Relaxed structures from a DFT study of one He atom in porous organosilicate glass (SiCOH) with two methyl groups to three Si (modelled as Si27C18O45H54)

They can include metastable forms, forms that only their symmetry keeps from distorting, and reference structures, such as a clean host or a free molecule. Many lattices were held, and may come from another functional. Learned potentials proposed many of the starting structures, and made any amorphous part.

A cell of the film with one added He (18 C, 54 H, 1 He, 45 O and 27 Si atoms), relaxed in r2SCAN+rVV10:
145
Lattice="12.8993 0.5674 -0.1927 0.5635 13.8189 0.6323 -0.2116 0.6282 13.1266" pbc="T T T"
H 8.184 2.719 0.043
Si 7.613 0.354 0.21
O 0.846 2.911 0.456
H 3.874 0.445 0.618
O 10.175 6.688 0.578
C 7.631 2.105 0.76
O 1.099 12.308 0.804
H 6.625 2.519 0.872
O 7.021 10.695 1.021
O 9.646 13.498 1.053
O 1.977 6.098 1.245
O 0.816 0.619 1.729
H 8.141 2.191 1.725
O 11.009 11.338 1.664
O 7.09 13.287 1.674
Si 0.522 2.194 1.859
H 4.324 11.832 1.861
O 12.419 6.661 1.971
O 11.872 3.051 2.071
Si 10.794 6.624 2.083
Si 10.656 12.857 2.135
Si 6.746 11.778 2.2
O 12.019 13.712 2.185
H 0.955 8.836 2.308
Si 0.735 12.946 2.253
Si 1.066 6.418 2.554
O 10.389 5.175 2.728
C 4.99 11.695 2.72
H 10.509 8.959 2.795
O 1.473 2.814 3.023
H 9.042 8.017 3.087
C 10.135 7.985 3.124
C 1.263 8.155 3.108
H 4.767 10.722 3.169
Si 11.197 3.9 3.288
H 2.301 8.377 3.373
O 7.754 11.42 3.432
H 2.405 11.572 3.411
H 4.768 12.471 3.461
H 0.775 10.921 3.603
C 1.361 11.845 3.58
O 9.985 12.842 3.603
H 7.263 2.844 3.697
O 1.529 5.389 3.732
H 0.64 8.357 3.986
H 5.653 2.214 4.088
O 10.18 2.959 4.106
Si 1.136 3.896 4.198
H 10.432 7.838 4.168
O 12.421 4.378 4.264
C 6.634 2.463 4.506
Si 8.71 12.252 4.452
H 12.596 1.166 4.621
H 1.282 12.319 4.562
H 11.887 13.806 4.865
O 7.839 13.502 5.021
H 2.385 0.525 5.109
H 6.492 3.277 5.225
Si 7.396 1.003 5.329
Si 10.391 1.936 5.371
H 9.882 10.32 5.399
O 1.942 3.537 5.535
C 12.248 14.503 5.625
O 8.971 1.231 5.658
H 3.904 1.069 5.845
C 9.331 11.176 5.802
C 2.846 0.868 6.042
H 8.509 10.798 6.416
H 10.007 11.741 6.453
H 12.526 13.94 6.522
O 6.657 0.707 6.745
Si 2.001 2.371 6.682
O 10.777 2.819 6.675
H 12.258 5.518 6.791
O 0.479 2.009 7.114
H 3.357 13.871 7.403
Si 12.047 3.222 7.6
C 12.175 5.049 7.776
H 8.005 3.337 7.891
O 2.764 3.019 7.958
Si 6.595 1.343 8.239
H 11.29 5.459 8.272
O 5.189 2.135 8.392
H 8.956 2.006 8.55
H 11.915 12.401 8.469
C 7.981 2.5 8.596
H 0.152 4.758 8.563
O 11.81 2.489 9.036
Si 3.828 2.636 9.119
H 10.288 12.366 9.18
C 11.316 12.712 9.33
H 11.311 13.807 9.36
H 4.483 4.955 9.539
H 7.854 2.908 9.605
O 7.186 13.906 9.908
O 3.218 1.406 9.997
C 4.147 4.119 10.16
H 9.498 5.858 10.242
Si 12.038 2.665 10.627
H 3.237 4.431 10.684
O 12.263 10.405 10.749
H 4.923 3.924 10.908
H 8.449 7.097 10.946
Si 12.02 12.022 10.875
O -0.036 3.494 11.043
H 3.597 7.339 11.123
H 7.367 9.147 11.128
H 9.775 3.45 11.178
C 9.125 6.272 11.184
O 0.072 0.907 11.384
H 9.916 1.692 11.353
O 0.546 12.142 11.436
C 10.431 2.645 11.522
O 11.298 8.069 11.522
Si 6.939 13.54 11.451
H 8.542 5.498 11.691
O 7.618 12.11 11.747
O 5.363 13.443 11.792
Si 12.284 9.286 11.923
H 5.816 9.544 11.878
O 1.212 5.586 12.035
Si 4.018 14.34 11.976
C 6.879 9.381 12.079
O 10.996 12.246 12.143
O 2.806 13.27 12.137
Si 10.51 6.838 12.248
C 3.545 7.204 12.207
Si 0.119 4.439 12.342
O 0.883 8.19 12.359
Si 1.213 13.27 12.377
O 7.607 14.702 12.381
O 11.578 5.638 12.513
H 4.184 6.359 12.476
H 10.572 2.755 12.604
H 4.437 2.292 12.728
H 3.949 8.102 12.683
H 6.98 8.516 12.741
C 3.567 1.631 12.809
Si 1.822 6.919 12.758
Si 7.626 10.883 12.816
H 2.675 2.262 12.875
O 9.18 10.603 13.207
O 11.738 10.002 13.292
He 2.819 10.498 13.408
Si 10.658 11.219 13.36

A cell of the film with one added He (18 C, 54 H, 1 He, 45 O and 27 Si atoms), relaxed in r2SCAN+rVV10:
145
Lattice="12.8993 0.5674 -0.1927 0.5635 13.8189 0.6323 -0.2116 0.6282 13.1266" pbc="T T T"
H 8.171 2.719 0.008
Si 7.609 0.357 0.207
O 0.846 2.918 0.458
H 3.865 0.433 0.618
O 10.172 6.685 0.582
C 7.628 2.113 0.74
O 1.098 12.301 0.804
H 6.622 2.526 0.856
O 7.023 10.702 1.021
O 9.642 13.502 1.055
O 1.967 6.101 1.244
O 0.813 0.62 1.719
H 8.149 2.213 1.698
O 11.001 11.338 1.669
O 7.087 13.294 1.676
He 4.166 3.867 1.807
Si 0.519 2.194 1.857
H 4.322 11.815 1.855
O 12.413 6.663 1.981
O 11.87 3.05 2.071
Si 10.788 6.621 2.088
Si 10.652 12.86 2.137
Si 6.745 11.783 2.2
O 12.017 13.711 2.183
H 0.963 8.837 2.314
Si 0.732 12.946 2.251
Si 1.062 6.418 2.558
O 10.385 5.17 2.731
C 4.988 11.695 2.717
H 10.497 8.955 2.799
O 1.47 2.809 3.023
H 9.031 8.01 3.091
C 10.124 7.98 3.128
C 1.267 8.153 3.114
H 4.772 10.725 3.177
Si 11.196 3.896 3.29
H 2.307 8.368 3.378
O 7.751 11.426 3.433
H 2.399 11.566 3.409
H 4.757 12.477 3.448
H 0.764 10.935 3.624
C 1.36 11.852 3.584
O 9.982 12.849 3.605
H 7.242 2.812 3.663
O 1.53 5.385 3.73
H 0.647 8.359 3.992
H 5.636 2.225 4.129
O 10.182 2.955 4.11
Si 1.136 3.892 4.197
H 10.422 7.835 4.172
O 12.421 4.376 4.266
C 6.637 2.464 4.504
Si 8.709 12.255 4.454
H 12.594 1.158 4.623
H 1.295 12.339 4.56
H 11.883 13.799 4.87
O 7.836 13.502 5.027
H 2.392 0.523 5.104
H 6.538 3.297 5.208
Si 7.396 1.007 5.332
Si 10.392 1.932 5.376
H 9.89 10.326 5.393
O 1.945 3.533 5.532
C 12.246 14.496 5.629
O 8.97 1.231 5.664
H 3.91 1.069 5.84
C 9.334 11.177 5.799
C 2.853 0.866 6.037
H 8.513 10.79 6.41
H 10.005 11.742 6.454
H 12.525 13.932 6.525
O 6.652 0.717 6.747
Si 2.005 2.366 6.678
O 10.78 2.815 6.679
H 12.276 5.511 6.791
O 0.482 2.002 7.107
H 3.366 13.867 7.397
Si 12.054 3.216 7.6
C 12.187 5.042 7.776
H 8.015 3.335 7.909
O 2.764 3.013 7.957
Si 6.595 1.344 8.245
H 11.301 5.458 8.267
O 5.192 2.141 8.405
H 11.891 12.401 8.47
H 8.959 1.994 8.559
C 7.987 2.493 8.608
H 0.162 4.747 8.567
O 11.822 2.483 9.037
Si 3.824 2.633 9.123
H 10.268 12.371 9.193
C 11.298 12.714 9.335
H 11.296 13.809 9.363
H 7.861 2.894 9.62
H 4.466 4.954 9.553
O 7.182 13.901 9.905
O 3.215 1.398 9.996
C 4.13 4.115 10.169
H 9.496 5.86 10.244
Si 12.044 2.664 10.628
H 3.219 4.422 10.692
O 12.254 10.409 10.752
H 4.905 3.921 10.919
H 8.446 7.097 10.949
Si 12.01 12.026 10.877
O -0.034 3.496 11.043
H 3.598 7.362 11.133
H 7.365 9.138 11.138
H 9.78 3.449 11.174
C 9.123 6.273 11.187
H 9.92 1.691 11.349
O 0.079 0.91 11.392
O 0.537 12.148 11.432
Si 6.936 13.533 11.449
C 10.435 2.644 11.519
O 11.291 8.074 11.526
H 8.541 5.497 11.693
O 7.616 12.102 11.743
O 5.36 13.435 11.791
Si 12.279 9.29 11.925
H 5.814 9.54 11.883
O 1.213 5.59 12.032
Si 4.015 14.331 11.974
C 6.876 9.376 12.088
O 10.992 12.249 12.149
O 2.804 13.259 12.136
C 3.54 7.221 12.216
Si 0.12 4.443 12.341
Si 10.507 6.84 12.251
O 0.878 8.194 12.357
Si 1.211 13.267 12.378
O 7.605 14.694 12.378
O 11.579 5.643 12.511
H 4.187 6.381 12.485
H 10.574 2.755 12.601
H 4.432 2.281 12.733
H 3.934 8.121 12.698
C 3.562 1.621 12.809
Si 1.818 6.924 12.758
H 6.975 8.514 12.754
Si 7.625 10.881 12.818
H 2.669 2.252 12.874
O 9.178 10.6 13.207
O 11.737 10.005 13.296
Si 10.654 11.22 13.365

A cell of the film with one added He (18 C, 54 H, 1 He, 45 O and 27 Si atoms), relaxed in r2SCAN+rVV10:
145
Lattice="12.8993 0.5674 -0.1927 0.5635 13.8189 0.6323 -0.2116 0.6282 13.1266" pbc="T T T"
H 8.177 2.716 0.043
Si 7.606 0.351 0.211
O 0.847 2.916 0.457
H 3.874 0.434 0.62
O 10.174 6.691 0.579
C 7.624 2.102 0.761
O 1.097 12.308 0.804
H 6.618 2.516 0.873
O 7.026 10.689 1.024
O 9.641 13.498 1.054
O 1.971 6.101 1.248
O 0.812 0.622 1.728
H 8.135 2.188 1.726
O 11.006 11.339 1.665
O 7.086 13.281 1.674
Si 0.52 2.197 1.859
H 4.324 11.804 1.854
O 12.415 6.666 1.979
O 11.87 3.055 2.071
Si 10.789 6.626 2.086
Si 10.652 12.859 2.135
Si 6.746 11.771 2.2
O 12.015 13.714 2.183
H 0.961 8.839 2.312
Si 0.731 12.949 2.252
Si 1.063 6.421 2.559
O 10.385 5.176 2.729
C 4.988 11.68 2.716
H 10.5 8.961 2.796
O 1.47 2.815 3.024
H 9.033 8.017 3.085
C 10.126 7.986 3.125
C 1.264 8.157 3.113
H 4.772 10.709 3.172
Si 11.195 3.902 3.289
H 2.302 8.375 3.382
O 7.751 11.42 3.436
H 2.402 11.578 3.416
H 4.757 12.46 3.449
H 0.772 10.925 3.606
C 1.357 11.85 3.582
O 9.982 12.844 3.604
H 7.261 2.846 3.7
O 1.527 5.39 3.735
H 0.639 8.361 3.989
H 5.652 2.215 4.09
O 10.179 2.96 4.109
Si 1.133 3.896 4.2
H 10.421 7.841 4.17
O 12.419 4.38 4.266
C 6.632 2.465 4.508
Si 8.708 12.254 4.453
H 12.595 1.167 4.621
H 1.276 12.326 4.562
H 11.885 13.808 4.864
O 7.837 13.504 5.021
H 2.384 0.527 5.106
H 6.489 3.279 5.227
Si 7.395 1.005 5.33
Si 10.391 1.937 5.373
H 9.881 10.324 5.402
O 1.939 3.536 5.537
C 12.247 14.504 5.625
O 8.97 1.232 5.66
H 3.903 1.067 5.844
C 9.33 11.18 5.804
C 2.845 0.867 6.04
H 8.508 10.802 6.419
H 10.006 11.746 6.454
H 12.524 13.939 6.52
O 6.656 0.707 6.747
Si 2.001 2.369 6.683
O 10.778 2.818 6.678
H 12.262 5.515 6.79
O 0.48 2.005 7.117
H 3.355 13.869 7.399
Si 12.049 3.221 7.603
C 12.179 5.048 7.776
H 8.008 3.333 7.897
O 2.765 3.016 7.959
Si 6.595 1.339 8.243
H 11.295 5.46 8.272
O 5.19 2.131 8.398
H 11.904 12.398 8.468
H 8.956 1.999 8.555
C 7.982 2.494 8.601
H 0.157 4.757 8.562
O 11.813 2.49 9.04
Si 3.828 2.633 9.122
H 10.278 12.363 9.182
C 11.306 12.71 9.329
H 11.3 13.805 9.356
H 4.478 4.953 9.543
H 7.855 2.902 9.611
O 7.187 13.9 9.908
O 3.216 1.403 9.999
C 4.145 4.115 10.163
H 9.507 5.862 10.241
Si 12.04 2.67 10.631
H 3.237 4.425 10.691
O 12.266 10.411 10.751
H 4.925 3.921 10.908
H 8.457 7.103 10.941
Si 12.014 12.027 10.875
O -0.036 3.502 11.043
H 3.614 7.351 11.141
H 7.371 9.146 11.126
H 9.777 3.453 11.181
C 9.131 6.277 11.182
He 3.036 10.358 11.164
O 0.079 0.917 11.392
H 9.919 1.696 11.357
O 0.538 12.156 11.432
C 10.433 2.649 11.526
O 11.302 8.075 11.526
Si 6.937 13.534 11.452
H 8.545 5.504 11.688
O 7.618 12.106 11.75
O 5.359 13.434 11.788
Si 12.289 9.292 11.925
H 5.822 9.534 11.881
O 1.215 5.591 12.036
Si 4.017 14.334 11.976
C 6.886 9.375 12.079
O 10.993 12.248 12.144
O 2.804 13.265 12.138
C 3.55 7.21 12.224
Si 0.122 4.445 12.344
Si 10.513 6.844 12.25
O 0.888 8.196 12.36
Si 1.211 13.275 12.378
O 7.601 14.699 12.382
O 11.582 5.645 12.517
H 4.185 6.361 12.495
H 10.574 2.76 12.608
H 4.437 2.283 12.733
H 3.953 8.103 12.709
H 6.992 8.508 12.738
C 3.568 1.622 12.812
Si 1.824 6.924 12.762
Si 7.63 10.878 12.818
H 2.675 2.253 12.88
O 9.184 10.598 13.206
O 11.745 10.008 13.294
Si 10.659 11.22 13.362

A cell of the film with one added He (18 C, 54 H, 1 He, 45 O and 27 Si atoms), relaxed in r2SCAN+rVV10:
145
Lattice="12.8993 0.5674 -0.1927 0.5635 13.8189 0.6323 -0.2116 0.6282 13.1266" pbc="T T T"
H 8.181 2.718 0.036
Si 7.625 0.352 0.224
O 0.843 2.921 0.467
H 3.86 0.439 0.623
O 10.163 6.68 0.571
C 7.64 2.106 0.765
O 1.127 12.318 0.834
H 6.632 2.515 0.884
O 7.007 10.696 1.029
O 9.66 13.502 1.067
O 1.965 6.108 1.242
H 8.16 2.202 1.724
O 11.025 11.339 1.675
O 7.106 13.285 1.693
O 0.823 0.637 1.754
Si 0.523 2.211 1.875
H 4.333 11.836 1.903
O 12.406 6.669 1.966
O 11.872 3.062 2.085
Si 10.781 6.627 2.077
Si 10.671 12.859 2.147
Si 6.757 11.776 2.216
O 12.033 13.715 2.199
H 0.943 8.855 2.28
Si 0.751 12.96 2.279
Si 1.051 6.438 2.547
O 10.378 5.18 2.73
H 10.502 8.963 2.789
C 5.007 11.702 2.756
O 1.47 2.844 3.034
H 9.026 8.03 3.066
C 10.119 7.99 3.113
C 1.243 8.18 3.087
H 4.786 10.731 3.211
Si 11.192 3.913 3.298
H 2.279 8.401 3.36
O 7.779 11.405 3.433
H 2.429 11.617 3.462
H 4.793 12.481 3.495
H 0.81 10.932 3.624
C 1.377 11.868 3.613
O 10 12.843 3.615
H 7.256 2.817 3.703
O 1.516 5.421 3.736
H 5.658 2.125 4.03
H 0.614 8.389 3.958
O 10.179 2.971 4.12
Si 1.128 3.929 4.206
H 10.405 7.84 4.159
O 12.413 4.404 4.271
C 6.61 2.413 4.487
Si 8.735 12.228 4.461
H 12.589 1.169 4.627
H 1.271 12.337 4.594
H 11.877 13.811 4.874
H 2.397 0.596 5.036
O 7.858 13.462 5.054
H 6.407 3.221 5.198
Si 7.396 0.982 5.339
Si 10.388 1.944 5.381
H 9.957 10.312 5.371
O 1.935 3.58 5.546
C 12.241 14.507 5.633
O 8.965 1.243 5.667
H 3.912 1.141 5.774
C 9.373 11.137 5.79
C 2.861 0.913 5.976
H 8.556 10.714 6.382
H 10.021 11.705 6.466
H 12.519 13.944 6.529
Si 2.004 2.387 6.666
O 10.779 2.821 6.688
O 6.66 0.697 6.759
H 12.274 5.517 6.805
O 0.484 2.012 7.092
H 3.397 13.891 7.308
Si 12.06 3.218 7.601
C 12.19 5.043 7.788
H 8.036 3.312 7.878
O 2.766 3.005 7.956
Si 6.599 1.338 8.25
H 11.306 5.455 8.286
O 5.194 2.133 8.401
H 11.929 12.425 8.489
H 8.957 1.988 8.59
C 7.988 2.494 8.604
H 0.168 4.747 8.576
O 11.843 2.476 9.036
He 1.528 13.154 8.963
Si 3.827 2.626 9.121
H 10.298 12.402 9.192
C 11.328 12.737 9.349
H 11.334 13.832 9.385
H 4.464 4.951 9.539
H 7.845 2.929 9.6
O 7.19 13.905 9.922
O 3.222 1.394 10
C 4.134 4.113 10.161
H 9.501 5.841 10.238
Si 12.052 2.655 10.629
H 3.222 4.42 10.684
O 12.245 10.408 10.75
H 4.911 3.926 10.909
H 8.45 7.087 10.926
Si 12.014 12.026 10.892
O -0.026 3.486 11.051
H 3.592 7.358 11.126
H 7.382 9.147 11.142
H 9.783 3.44 11.159
C 9.123 6.262 11.175
H 9.924 1.683 11.341
O 0.078 0.897 11.399
C 10.437 2.637 11.51
O 11.285 8.071 11.52
O 0.543 12.125 11.481
Si 6.945 13.535 11.465
H 8.535 5.492 11.684
O 7.621 12.103 11.758
O 5.369 13.44 11.807
Si 12.271 9.287 11.921
H 5.827 9.525 11.889
O 1.212 5.587 12.035
Si 4.02 14.332 11.981
C 6.89 9.373 12.092
O 2.812 13.257 12.142
Si 10.503 6.834 12.242
C 3.536 7.224 12.21
O 10.981 12.245 12.153
Si 0.121 4.439 12.345
O 0.871 8.191 12.351
Si 1.221 13.263 12.4
O 7.617 14.694 12.396
O 11.577 5.638 12.504
H 4.184 6.386 12.484
H 10.571 2.752 12.592
H 4.433 2.284 12.738
H 3.928 8.127 12.687
C 3.561 1.626 12.813
Si 1.814 6.925 12.755
H 6.999 8.507 12.752
Si 7.624 10.88 12.832
H 2.67 2.259 12.875
O 9.174 10.607 13.238
O 11.731 10 13.294
Si 10.655 11.22 13.374

A cell of the film with one added He (18 C, 54 H, 1 He, 45 O and 27 Si atoms), relaxed in r2SCAN+rVV10:
145
Lattice="12.8993 0.5674 -0.1927 0.5635 13.8189 0.6323 -0.2116 0.6282 13.1266" pbc="T T T"
H 8.186 2.713 0.041
Si 7.614 0.35 0.212
O 0.848 2.912 0.459
H 3.874 0.434 0.622
O 10.175 6.679 0.582
C 7.634 2.101 0.761
O 1.103 12.3 0.81
H 6.628 2.516 0.873
O 7.024 10.691 1.026
O 9.647 13.494 1.056
O 1.977 6.091 1.245
O 0.817 0.617 1.727
H 8.146 2.189 1.725
O 11.01 11.334 1.67
O 7.092 13.283 1.677
Si 0.523 2.192 1.861
H 4.326 11.816 1.861
O 12.42 6.654 1.974
O 11.874 3.049 2.074
Si 10.795 6.618 2.087
Si 10.658 12.855 2.139
Si 6.749 11.774 2.204
O 12.021 13.708 2.188
H 0.976 8.83 2.295
Si 0.737 12.944 2.257
Si 1.067 6.413 2.555
O 10.389 5.17 2.734
C 4.992 11.688 2.722
H 10.516 8.954 2.797
O 1.474 2.81 3.025
H 9.046 8.017 3.092
C 10.14 7.981 3.127
C 1.265 8.152 3.104
H 4.773 10.717 3.177
Si 11.199 3.895 3.292
H 2.299 8.367 3.387
O 7.755 11.418 3.437
H 2.409 11.576 3.423
H 4.765 12.468 3.457
H 0.779 10.924 3.617
C 1.364 11.849 3.589
O 9.986 12.843 3.606
H 7.263 2.837 3.697
O 1.531 5.385 3.734
H 0.627 8.364 3.968
H 5.653 2.208 4.091
O 10.183 2.953 4.111
Si 1.138 3.892 4.201
H 10.438 7.835 4.171
O 12.423 4.374 4.268
C 6.634 2.46 4.507
Si 8.712 12.251 4.456
H 12.595 1.157 4.628
H 1.284 12.328 4.568
H 11.885 13.799 4.872
O 7.84 13.5 5.026
H 2.392 0.526 5.103
H 6.492 3.276 5.223
Si 7.397 1.002 5.333
Si 10.393 1.932 5.377
H 9.89 10.323 5.402
O 1.943 3.533 5.538
C 12.247 14.495 5.632
O 8.97 1.23 5.666
H 3.909 1.065 5.844
C 9.337 11.176 5.805
C 2.851 0.864 6.038
H 8.516 10.795 6.42
H 10.011 11.743 6.456
H 12.523 13.931 6.529
O 6.655 0.708 6.749
Si 2.005 2.364 6.682
O 10.781 2.815 6.68
He 13.085 9.003 6.72
H 12.264 5.509 6.796
O 0.483 1.998 7.113
H 3.36 13.864 7.395
Si 12.054 3.213 7.604
C 12.188 5.039 7.781
H 8.011 3.333 7.898
O 2.765 3.01 7.96
Si 6.597 1.339 8.245
H 11.31 5.454 8.287
O 5.19 2.129 8.404
H 11.908 12.401 8.474
H 8.957 2 8.559
C 7.983 2.496 8.603
H 0.173 4.743 8.56
O 11.82 2.478 9.04
Si 3.826 2.628 9.125
H 10.283 12.369 9.19
C 11.312 12.712 9.338
H 11.31 13.807 9.368
H 4.476 4.949 9.546
H 7.855 2.904 9.612
O 7.192 13.9 9.91
O 3.214 1.397 10.002
C 4.14 4.112 10.167
H 9.498 5.855 10.244
Si 12.045 2.657 10.63
H 3.231 4.423 10.691
O 12.259 10.403 10.753
H 4.918 3.918 10.914
Si 12.018 12.02 10.88
O -0.031 3.488 11.045
H 8.448 7.091 10.95
H 3.598 7.352 11.128
H 7.376 9.142 11.134
H 9.782 3.442 11.179
C 9.125 6.267 11.187
O 0.081 0.902 11.392
H 9.922 1.684 11.354
O 0.546 12.138 11.44
C 10.437 2.637 11.524
O 11.294 8.069 11.527
Si 6.942 13.534 11.454
H 8.543 5.49 11.693
O 7.62 12.104 11.751
O 5.365 13.437 11.792
Si 12.282 9.284 11.927
H 5.822 9.537 11.877
O 1.216 5.583 12.034
Si 4.019 14.331 11.979
C 6.885 9.376 12.083
O 10.997 12.244 12.15
O 2.81 13.256 12.142
C 3.543 7.217 12.212
Si 0.123 4.436 12.342
Si 10.51 6.834 12.251
O 0.88 8.186 12.362
Si 1.216 13.262 12.383
O 7.608 14.697 12.384
O 11.582 5.636 12.509
H 4.193 6.38 12.484
H 10.577 2.747 12.606
H 4.435 2.283 12.733
H 3.934 8.12 12.689
H 6.984 8.51 12.745
C 3.567 1.621 12.813
Si 1.822 6.917 12.759
Si 7.629 10.878 12.821
H 2.673 2.25 12.88
O 9.182 10.599 13.212
O 11.74 9.999 13.297
Si 10.66 11.216 13.367

A cell of the film with one added He (18 C, 54 H, 1 He, 45 O and 27 Si atoms), relaxed in r2SCAN+rVV10:
145
Lattice="12.8993 0.5674 -0.1927 0.5635 13.8189 0.6323 -0.2116 0.6282 13.1266" pbc="T T T"
H 8.198 2.713 0.025
O 0.879 2.92 0.43
H 3.88 0.42 0.596
O 10.195 6.677 0.563
C 7.648 2.102 0.748
O 1.121 12.304 0.776
Si 8.196 14.167 0.837
H 6.641 2.514 0.86
O 7.051 10.689 1.02
O 9.667 13.498 1.049
O 1.988 6.101 1.216
O 0.843 0.62 1.693
H 8.162 2.193 1.71
O 11.031 11.336 1.655
O 7.113 13.281 1.673
Si 0.553 2.195 1.83
H 4.356 11.804 1.86
O 11.903 3.053 2.04
O 12.438 6.657 1.961
Si 10.812 6.614 2.069
Si 10.683 12.857 2.126
Si 6.777 11.77 2.2
Si 0.762 12.946 2.226
O 12.046 13.711 2.165
H 0.985 8.832 2.288
Si 1.087 6.415 2.534
O 10.412 5.163 2.714
C 5.021 11.68 2.722
H 10.524 8.948 2.78
O 1.505 2.808 2.996
H 9.057 8.006 3.073
C 10.15 7.974 3.109
C 1.287 8.15 3.089
H 4.805 10.71 3.179
Si 11.228 3.89 3.265
H 2.325 8.367 3.359
O 7.79 11.415 3.428
H 2.434 11.57 3.384
H 4.791 12.461 3.455
H 0.801 10.927 3.585
C 1.391 11.849 3.554
O 10.02 12.842 3.598
H 7.299 2.831 3.688
O 1.558 5.381 3.705
H 0.662 8.356 3.964
H 5.69 2.208 4.093
O 10.218 2.94 4.082
Si 1.168 3.888 4.174
O 12.454 4.368 4.24
H 10.449 7.829 4.153
Si 8.748 12.246 4.447
C 6.674 2.456 4.503
H 1.318 12.327 4.534
H 12.64 1.159 4.618
H 11.933 13.799 4.855
O 7.876 13.495 5.019
H 2.417 0.515 5.095
H 6.54 3.274 5.219
Si 7.437 0.997 5.325
Si 10.431 1.929 5.356
H 9.926 10.317 5.391
O 1.975 3.528 5.51
O 9.013 1.222 5.65
C 12.291 14.496 5.617
H 3.936 1.058 5.832
C 9.371 11.169 5.795
C 2.877 0.861 6.028
H 8.548 10.786 6.406
H 10.043 11.735 6.45
H 12.564 13.932 6.515
O 6.7 0.701 6.743
Si 2.036 2.367 6.663
O 10.814 2.824 6.652
H 12.288 5.524 6.777
O 0.515 2.011 7.102
H 3.385 13.866 7.391
Si 12.081 3.226 7.583
C 12.211 5.052 7.761
O 2.807 3.014 7.935
H 8.055 3.324 7.899
Si 6.634 1.334 8.237
H 11.329 5.464 8.263
O 5.23 2.132 8.386
H 0.192 4.757 8.544
H 11.901 12.404 8.453
H 8.996 1.985 8.555
C 8.024 2.484 8.601
O 11.836 2.49 9.017
Si 3.862 2.626 9.104
He 9.47 9.099 9.15
H 10.278 12.368 9.175
C 11.306 12.714 9.318
H 11.302 13.81 9.346
H 4.508 4.944 9.539
H 7.897 2.889 9.611
O 7.217 13.895 9.902
O 3.25 1.389 9.972
C 4.172 4.103 10.155
H 9.522 5.861 10.222
Si 12.07 2.666 10.607
H 3.263 4.411 10.681
O 12.268 10.41 10.73
H 4.949 3.906 10.902
H 8.47 7.094 10.933
Si 12.022 12.027 10.858
O -0.008 3.498 11.018
H 3.623 7.365 11.107
H 7.387 9.134 11.133
H 9.809 3.445 11.171
C 9.149 6.271 11.167
H 9.954 1.687 11.343
O 0.113 0.913 11.36
O 0.55 12.15 11.407
Si 6.964 13.527 11.444
C 10.468 2.641 11.511
O 11.314 8.075 11.511
H 8.569 5.492 11.672
O 7.644 12.098 11.744
O 5.386 13.424 11.777
Si 12.302 9.292 11.905
H 5.838 9.537 11.88
O 1.239 5.594 12.002
Si 4.04 14.321 11.951
C 6.9 9.371 12.084
O 11.009 12.248 12.134
O 2.827 13.249 12.104
Si 10.533 6.838 12.232
C 3.565 7.227 12.191
Si 0.149 4.445 12.316
O 0.903 8.197 12.329
Si 1.234 13.266 12.349
O 7.625 14.691 12.376
O 11.608 5.642 12.489
H 4.213 6.388 12.462
H 10.614 2.75 12.592
H 4.451 2.269 12.714
Si 1.842 6.928 12.731
H 3.957 8.127 12.672
H 6.997 8.506 12.747
C 3.58 1.609 12.787
H 2.688 2.24 12.85
Si 7.652 10.873 12.815
O 9.206 10.592 13.2
O 11.766 10.007 13.278
Si 10.68 11.219 13.352
